Relaxed point defects in Dy2NiGe6 (Cmce)

Each is one defect in a periodic cell, named by the atoms that it adds and removes. Nearby atoms may have rearranged, and its site needn't be the most stable one. Unless it was free, the lattice is the bulk crystal's, which may come from another functional.

One interstitial H atom (Dy8Ge24HNi4), relaxed in r2SCAN with the lattice free:
37
Lattice="4.0175 3.9595 0.001 -4.0145 3.9564 -0.0005 0.0039 0.0014 21.2785" pbc="T T T"
Ge 0.009 1.025 0.667
Ge 0.001 4.905 0.802
Dy -2.039 2.965 1.697
Dy 2.003 2.962 1.681
Ni -0.022 0.983 2.99
Ge -0.024 3.128 4.02
Ge -1.873 4.942 4.028
Ge 1.83 4.946 4.027
Ge -0.018 6.757 4.027
Ge -0.024 2.8 6.501
Ge -2.185 4.943 6.498
Ge 2.141 4.943 6.498
Ge -0.02 7.084 6.505
Ni -0.021 4.941 7.55
Dy -2.026 2.966 8.831
Dy 1.981 2.967 8.83
Ge -0.025 0.967 9.731
Ge -0.022 4.963 9.872
Ge -0.024 2.944 11.287
Ge -0.02 6.94 11.428
Dy -2.026 4.938 12.326
Dy 1.981 4.942 12.325
Ni -0.023 2.967 13.61
Ge -0.026 0.823 14.654
Ge -2.187 2.964 14.662
Ge 2.142 2.966 14.66
Ge -0.022 5.109 14.659
Ge -0.03 1.149 17.134
Ge -1.877 2.962 17.138
Ge 1.827 2.963 17.129
Ge -0.028 4.782 17.14
Ni -0.011 6.925 18.184
Dy 1.973 4.875 19.48
Dy -2.057 5.003 19.48
Ge -0.166 2.982 20.362
Ge 0.076 6.901 20.496
H 2.218 2.953 20.658
